Relaxed structures from a DFT study of the aqueous equilibrium [RuO(O2)(OH)2(H2O)] ⇌ [RuO(O2)(OH)3]⁻ + H⁺; ligand, in any protonation state: peroxide

They can include metastable forms and fragments. Learned potentials proposed many of the starting structures.

A dissolved species (4 H, 6 O and 1 Ru atoms, triplet), relaxed in B3LYP-D4 in a continuum of water:
11
pbc="F F F"
Ru -0.041 -0.323 0.358
O -1.393 -1.533 1.239
O -2.023 -1.029 2.252
O 1.355 0.869 -0.792
O 0.97 -0.243 1.708
O -1.385 0.957 0.128
O 0.172 -1.72 -0.87
H 1.528 1.74 -0.391
H -1.062 1.735 -0.366
H 1.057 1.054 -1.701
H 0.822 -1.508 -1.566

A dissolved species (6 H, 7 O and 1 Ru atoms, triplet), relaxed in B3LYP-D4 in a continuum of water:
14
pbc="F F F"
Ru 0.129 0.62 0.394
O 1.05 1.666 -1.079
O 0.368 1.841 -2.17
O 0.081 -1.179 -1.108
O 0.21 1.944 1.438
O 1.752 -0.347 0.734
O -1.573 0.756 -0.462
O -0.805 -0.621 1.862
H 0.566 -1.953 -0.777
H -0.82 -1.485 -1.299
H 2.454 -0.089 0.111
H -1.445 1.204 -1.321
H -0.286 -1.413 2.09
H -1.682 -0.944 1.588

A dissolved species (4 H, 6 O and 1 Ru atoms, singlet), relaxed in B3LYP-D4 in a continuum of water:
11
pbc="F F F"
Ru -0.495 0.208 0.354
O -0.323 -0.015 -1.54
O -0.028 -1.319 -1.991
O -0.298 2.012 -0.178
O -2.053 -0.157 0.717
O 0.686 -1.243 0.555
O 0.34 0.815 1.944
H -0.059 2.544 0.605
H 0.751 -1.177 -2.566
H 0.769 0.065 2.397
H 0.711 -1.732 -0.297

A dissolved species with 12 outer waters (28 H, 18 O and 1 Ru atoms, triplet), relaxed in B3LYP-D4 in a continuum of water:
47
pbc="F F F"
Ru 0.409 -1.283 2.109
O -1.086 -2.365 2.972
O -1.597 -1.855 4.053
O 1.935 -0.259 1.066
O 1.439 -1.484 3.435
O -0.767 0.165 2.033
O 0.33 -2.566 0.752
H 2.359 0.454 1.633
H -0.433 0.973 1.547
H 1.65 0.177 0.208
H 1.015 -2.459 0.028
O -3.258 -0.779 1.09
H -2.988 -1.68 0.795
H -2.441 -0.41 1.491
O 3.082 1.546 2.612
H 3.937 1.825 2.25
H 2.521 2.366 2.625
O -2.52 3.153 -0.414
H -3.169 3.483 0.225
H -2.866 2.273 -0.702
O 2.188 -2.472 -1.193
H 1.776 -2.24 -2.058
H 2.753 -1.713 -0.979
O 0.907 -1.649 -3.509
H 0.091 -1.354 -3.041
H 0.621 -2.238 -4.223
O -2.331 -3.285 0.237
H -2.418 -3.388 -0.723
H -1.37 -3.149 0.391
O -0.948 -0.74 -1.731
H -0.914 -1.328 -0.959
H -1.808 -0.258 -1.653
O -0.138 2.434 0.713
H 0.378 2.08 -0.046
H -0.996 2.749 0.332
O -3.254 0.624 -1.184
H -4.062 0.487 -1.7
H -3.372 0.104 -0.337
O 1.132 0.921 -1.156
H 1.752 0.887 -1.923
H 0.365 0.353 -1.417
O 2.614 0.528 -3.453
H 2.08 -0.283 -3.618
H 3.519 0.209 -3.316
O 1.364 3.65 2.598
H 1.737 4.481 2.267
H 0.781 3.315 1.871

A dissolved species with 12 outer waters (28 H, 18 O and 1 Ru atoms, triplet), relaxed in B3LYP-D4 in a continuum of water:
47
pbc="F F F"
Ru 1.212 1.165 1.706
O 0.683 -0.153 3.14
O -0.022 -1.163 2.719
O 1.801 2.478 0.165
O 1.966 2.144 2.864
O -0.6 1.407 1.321
O 2.164 -0.198 0.887
H 1.431 3.392 0.34
H -0.8 2.07 0.607
H 1.418 2.207 -0.72
H 2.65 0.069 0.051
O 0.588 1.841 -2.099
H 0.326 0.878 -2.123
H 1.022 2.029 -2.944
O 0.595 4.828 0.506
H 0.397 5.015 1.437
H -0.234 4.446 0.138
O -0.495 -2.103 0.131
H -0.259 -1.624 0.955
H -0.21 -3.034 0.299
O 0.423 -3.811 3.532
H -0.296 -4.148 4.089
H 0.238 -2.853 3.432
O 0.247 -4.639 0.898
H 0.339 -4.419 1.858
H 1.134 -4.91 0.616
O -3.18 -1.441 -0.045
H -2.257 -1.783 0.017
H -3.227 -0.779 0.684
O 3.574 0.26 -1.35
H 3.58 1.202 -1.579
H 3.116 -0.185 -2.107
O 2.23 -0.975 -3.397
H 1.306 -0.993 -3.049
H 2.476 -1.903 -3.526
O -0.197 -0.714 -2.181
H -0.215 -1.22 -1.331
H -1.146 -0.629 -2.442
O -1.27 3.176 -0.651
H -0.731 2.77 -1.371
H -2.189 3.181 -0.956
O -3.058 0.424 2.031
H -2.137 0.743 1.877
H -3.025 -0.029 2.887
O -2.9 -0.356 -2.53
H -3.102 -0.731 -1.632
H -3.369 -0.93 -3.155

A dissolved species with 12 outer waters (30 H, 19 O and 1 Ru atoms, triplet), relaxed in B3LYP-D4 in a continuum of water:
50
pbc="F F F"
Ru 0.539 1.03 1.167
O -1.287 0.48 1.847
O -1.893 1.283 2.666
O 2.404 1.515 0.26
O 1.017 1.668 2.652
O -0.335 2.508 0.31
O 1.001 -0.844 1.347
H 2.25 2.082 -0.546
H 0.265 2.962 -0.32
H 2.887 0.692 -0.023
H 1.869 -1.053 0.942
O 0.015 0.15 -0.896
H 0.587 -0.582 -1.244
H -0.09 0.791 -1.64
O -4.28 -1.22 3.445
H -5.007 -1.86 3.458
H -3.464 -1.773 3.452
O 1.516 -1.86 -1.951
H 1.571 -1.864 -2.919
H 1.095 -2.723 -1.689
O -1.01 -2.628 0.878
H -0.274 -1.982 1.037
H -1.667 -2.116 0.357
O 0.246 -4.069 -1.079
H 0.824 -4.73 -0.668
H -0.236 -3.64 -0.326
O 0.643 -1.597 4.035
H -0.25 -1.993 3.958
H 0.839 -1.307 3.118
O -2.539 -0.854 -0.728
H -1.623 -0.506 -0.853
H -2.767 -1.266 -1.575
O 1.586 3.127 -1.674
H 0.933 2.783 -2.32
H 1.978 3.95 -2.05
O -2.644 2.132 -1.115
H -1.882 2.28 -0.502
H -2.864 1.19 -0.987
O 3.358 -0.921 -0.235
H 4.258 -1.276 -0.257
H 2.854 -1.344 -0.973
O -0.572 1.917 -2.926
H -1.437 2.063 -2.469
H -0.779 1.522 -3.786
O -1.924 -2.697 3.435
H -2.05 -3.612 3.729
H -1.642 -2.76 2.485
O 2.732 5.44 -2.614
H 3.157 5.353 -3.482
H 2.09 6.159 -2.73

A dissolved species with 12 outer waters (30 H, 19 O and 1 Ru atoms, triplet), relaxed in B3LYP-D4 in a continuum of water:
50
pbc="F F F"
Ru -0.576 -1.908 0.616
O -1.936 -3.269 1.076
O -1.551 -4.491 1.215
O 0.755 -0.393 0.026
O 0.611 -2.542 1.75
O -1.417 -0.675 1.91
O 0.013 -2.973 -0.893
H 1.084 0.191 0.792
H -1.163 -0.906 2.831
H 0.392 0.23 -0.676
H 0.909 -3.378 -0.796
O -1.983 -1.1 -0.835
H -2.329 -1.798 -1.444
H -2.735 -0.583 -0.436
O 2.618 -3.862 -0.741
H 3.023 -2.966 -0.713
H 2.908 -4.243 -1.583
O -0.288 -1.693 4.294
H 0.314 -1.063 4.718
H 0.249 -2.119 3.595
O -0.84 2.064 2.131
H -1.057 1.104 2.083
H -1.247 2.419 1.307
O -2.075 2.613 -0.282
H -1.411 2.231 -0.902
H -2.347 3.483 -0.652
O 3.624 1.708 -0.149
H 4.528 2.037 -0.026
H 3.712 0.741 -0.301
O 2.087 2.851 -2.113
H 2.707 2.457 -1.45
H 2.525 2.736 -2.969
O 1.707 1.162 1.856
H 2.351 1.633 1.288
H 0.907 1.734 1.959
O -3.578 0.46 0.618
H -2.957 0.126 1.305
H -3.158 1.296 0.307
O -2.91 5.085 -1.219
H -3.303 5.059 -2.106
H -2.184 5.724 -1.295
O -0.108 1.343 -1.763
H -0.384 0.935 -2.598
H 0.684 1.909 -1.977
O 3.394 -1.153 -0.372
H 2.432 -0.958 -0.293
H 3.683 -1.306 0.542
O -2.237 -3.335 -2.353
H -2.119 -3.225 -3.308
H -1.324 -3.39 -1.978

A dissolved species (3 H, 6 O and 1 Ru atoms, charge -1, triplet), relaxed in B3LYP-D4 in a continuum of water:
10
pbc="F F F"
Ru -0.06 0.382 -0.123
O 2.022 0.256 0.213
O 2.573 -0.893 -0.073
O -0.212 0.78 1.712
O 0.03 -1.371 -0.779
O -2.036 0.282 -0.137
O 0.19 1.676 -1.19
H -1.158 0.831 1.943
H 0.981 -1.631 -0.719
H -2.329 -0.311 -0.847

A dissolved species (3 H, 6 O and 1 Ru atoms, charge -1, triplet), relaxed in B3LYP-D4 in a continuum of water:
10
pbc="F F F"
Ru -0.084 -0.327 -0.03
O 1.65 -1.242 0.182
O 2.535 -0.494 1.026
O 0.628 1.111 -0.72
O -0.599 -1.639 -1.067
O -0.472 -0.343 1.673
O -2.107 0.564 -0.344
H 2.903 0.178 0.423
H -2.202 1.404 0.137
H -2.252 0.788 -1.28

A dissolved species (5 H, 7 O and 1 Ru atoms, charge -1, triplet), relaxed in B3LYP-D4 in a continuum of water:
13
pbc="F F F"
Ru 0.319 0.092 0.592
O -1 1.548 1.304
O -0.501 2.724 1.582
O -0.922 -1.2 1.28
O 0.846 1.321 -0.79
O 1.246 -1.449 -0.273
O -1.389 -0.111 -1.113
O 1.418 0.364 1.847
H -1.755 -1.01 -1.146
H -1.028 0.056 -1.998
H -0.631 -2.09 1.013
H 1.955 -1.149 -0.863
H 1.443 0.904 -1.434

A dissolved species (3 H, 6 O and 1 Ru atoms, charge -1, triplet), relaxed in B3LYP-D4 in a continuum of water:
10
pbc="F F F"
Ru -0.232 -0.226 0.034
O -1.762 1.961 -0.905
O -1.743 0.53 -0.983
O -0.762 -1.821 -0.457
O -0.735 0.439 1.568
O 0.975 0.626 -0.898
O 1.403 -1.251 1.157
H -1.103 2.229 -1.573
H 2.071 -0.62 1.476
H 1.889 -1.867 0.581

A dissolved species (1 H, 5 O and 1 Ru atoms, charge -1, triplet), relaxed in B3LYP-D4 in a continuum of water:
7
pbc="F F F"
Ru -0.233 -0.904 -0.055
O 0.251 1.761 0.509
O -0.492 0.975 -0.422
O -0.83 -1.137 1.558
O -1.277 -1.432 -1.352
O 1.471 -1.144 -0.3
H 1.11 1.881 0.061

A dissolved species (3 H, 6 O and 1 Ru atoms, charge -1, singlet), relaxed in B3LYP-D4 in a continuum of water:
10
pbc="F F F"
Ru 0.127 -0.345 0.212
O -2.178 0.928 1.181
O -0.849 0.75 1.417
O -1.177 0.173 -1.031
O 1.604 0.596 0.95
O -0.046 -1.883 0.837
O 1.293 -0.537 -1.334
H -1.908 0.552 -0.465
H 2.373 0.453 0.367
H 0.76 -0.688 -2.133

A dissolved species (3 H, 6 O and 1 Ru atoms, charge -1, singlet), relaxed in B3LYP-D4 in a continuum of water:
10
pbc="F F F"
Ru 0.243 0.3 -0.051
O -1.504 0.53 -0.877
O -2.573 0.548 0.06
O 1.871 -0.585 0.564
O -0.65 -0.596 1.187
O 0.683 1.898 0.167
O 0.687 -0.477 -1.736
H 1.822 -0.742 1.523
H -2.139 0.022 0.808
H 1.561 -0.9 -1.645

A dissolved species (3 H, 6 O and 1 Ru atoms, charge -1, singlet), relaxed in B3LYP-D4 in a continuum of water:
10
pbc="F F F"
Ru 0.193 -0.417 0.107
O -1.827 1.238 1.146
O -0.507 0.917 1.26
O -1.187 0.114 -1.045
O 1.86 0.394 0.527
O -0.071 -1.846 0.927
O 1.127 -0.928 -1.523
H -1.807 0.629 -0.453
H 1.744 1.008 1.276
H 0.476 -1.109 -2.222

A dissolved species (3 H, 6 O and 1 Ru atoms, charge -1, singlet), relaxed in B3LYP-D4 in a continuum of water:
10
pbc="F F F"
Ru -0.374 0.023 0.493
O 1.052 1.046 -1.831
O 0.112 1.491 -0.828
O 1.125 -0.999 -0.052
O -0.04 1.152 1.723
O -1.793 -0.303 -0.362
O -0.673 -1.431 1.808
H 0.476 0.739 -2.555
H 1.52 -0.506 -0.802
H -1.406 -1.212 2.406

A dissolved species (3 H, 6 O and 1 Ru atoms, charge -1, singlet), relaxed in B3LYP-D4 in a continuum of water:
10
pbc="F F F"
Ru -0.028 0.387 -0.189
O -2.484 1.447 0.65
O -1.366 1.683 -0.125
O -1.045 -0.718 0.967
O 1.195 1.256 0.64
O -0.194 -0.056 -1.837
O 1.594 -1.289 -0.2
H -1.851 -0.166 1.136
H 2.454 -0.919 0.063
H 1.726 -1.625 -1.103

A dissolved species (5 H, 7 O and 1 Ru atoms, charge -1, singlet), relaxed in B3LYP-D4 in a continuum of water:
13
pbc="F F F"
Ru 0.34 0.234 -0.038
O 0.918 1.783 0.817
O 2.133 2.34 0.425
O 1.909 0.213 -1.124
O 0.733 -0.969 1.134
O -0.818 0.872 -1.146
O -1.548 0.387 1.372
O -0.345 -1.779 -1.197
H 2.382 1.019 -0.802
H -1.65 -0.434 1.883
H -2.355 0.455 0.833
H -1.213 -1.632 -1.606
H -0.486 -2.49 -0.55

A dissolved species (3 H, 6 O and 1 Ru atoms, charge -1, singlet), relaxed in B3LYP-D4 in a continuum of water:
10
pbc="F F F"
Ru -0.046 0.745 0.085
O 0.029 -1.909 1.263
O 0.015 -0.527 1.678
O 0.031 1.986 -1.463
O 1.203 1.6 0.867
O -1.726 0.843 0.207
O 0.566 -0.622 -1.073
H -0.917 -2.139 1.212
H 0.258 1.461 -2.248
H 0.588 -1.437 -0.528

A dissolved species with 12 outer waters (27 H, 18 O and 1 Ru atoms, charge -1, triplet), relaxed in B3LYP-D4 in a continuum of water:
46
pbc="F F F"
Ru 0.543 0.719 -0.835
O 2.493 1.019 -0.215
O 3.437 0.965 -1.115
O 0.124 1.751 0.668
O 0.748 -1.132 -0.61
O -1.408 0.328 -1.206
O 0.856 1.439 -2.332
H -0.801 1.613 1.008
H 1.625 -1.407 -0.212
H -1.508 -0.633 -1.299
O 1.562 -1.301 3.032
H 0.648 -1.444 2.705
H 1.662 -0.319 3.033
O -0.775 4.621 -1.097
H -1.61 4.235 -1.461
H -0.813 5.557 -1.341
O -3.608 1.438 -0.232
H -2.808 0.977 -0.623
H -4.369 0.887 -0.468
O 1.871 -4.666 0.098
H 1.053 -4.366 -0.369
H 1.553 -5.185 0.853
O -2.053 1.383 -3.63
H -1.793 0.94 -2.778
H -2.783 0.848 -3.975
O -3.08 3.477 -2.097
H -3.391 2.886 -1.376
H -2.741 2.834 -2.763
O 2.821 -2.154 0.75
H 2.432 -1.893 1.624
H 2.559 -3.094 0.604
O -0.286 -3.583 -1.275
H -1.126 -3.702 -0.807
H -0.031 -2.646 -1.104
O -0.938 -1.526 1.734
H -1.448 -2.349 1.746
H -0.499 -1.504 0.859
O -2.114 1.034 2.053
H -1.826 0.098 1.979
H -2.822 1.138 1.379
O 5.206 -0.821 0.254
H 4.423 -1.38 0.46
H 4.809 -0.063 -0.218
O 1.748 1.465 2.89
H 1.192 1.626 2.092
H 1.269 1.89 3.618

A dissolved species with 12 outer waters (27 H, 18 O and 1 Ru atoms, charge -1, triplet), relaxed in B3LYP-D4 in a continuum of water:
46
pbc="F F F"
Ru -0.023 0.141 0.237
O 1.909 0.898 0.271
O 2.485 0.975 1.442
O -0.427 1.449 1.511
O 0.639 -1.561 0.66
O -1.842 -0.606 0.456
O -0.109 0.587 -1.403
H -1.402 1.565 1.686
H 1.622 -1.627 0.537
H -1.884 -1.497 0.048
O -2.027 -3.116 -0.875
H -2.847 -3.306 -1.354
H -1.299 -3.188 -1.544
O 0.074 -3.353 -2.603
H 0.75 -2.629 -2.584
H -0.176 -3.441 -3.535
O 1.492 -0.742 3.472
H 1.813 -0.077 2.826
H 0.984 -1.349 2.91
O -2.989 2.343 1.806
H -2.706 3.145 1.307
H -3.471 1.82 1.124
O 3.237 -1.94 -0.088
H 3.944 -1.321 0.224
H 3.593 -2.835 0.017
O 1.965 -1.361 -2.508
H 2.461 -1.539 -1.676
H 1.425 -0.577 -2.307
O -2.027 4.37 0.111
H -1.081 4.33 0.382
H -2.079 3.78 -0.672
O 0.582 3.955 1.038
H 0.327 3.022 1.234
H 1.24 3.886 0.33
O 4.978 -0.047 0.856
H 5.439 0.441 0.157
H 4.215 0.524 1.106
O -0.728 -3.824 1.521
H -0.179 -3.03 1.345
H -1.336 -3.808 0.756
O -2.217 2.471 -1.962
H -2.269 2.71 -2.9
H -1.462 1.854 -1.89
O -3.92 0.837 -0.357
H -3.161 0.244 -0.089
H -3.514 1.428 -1.023
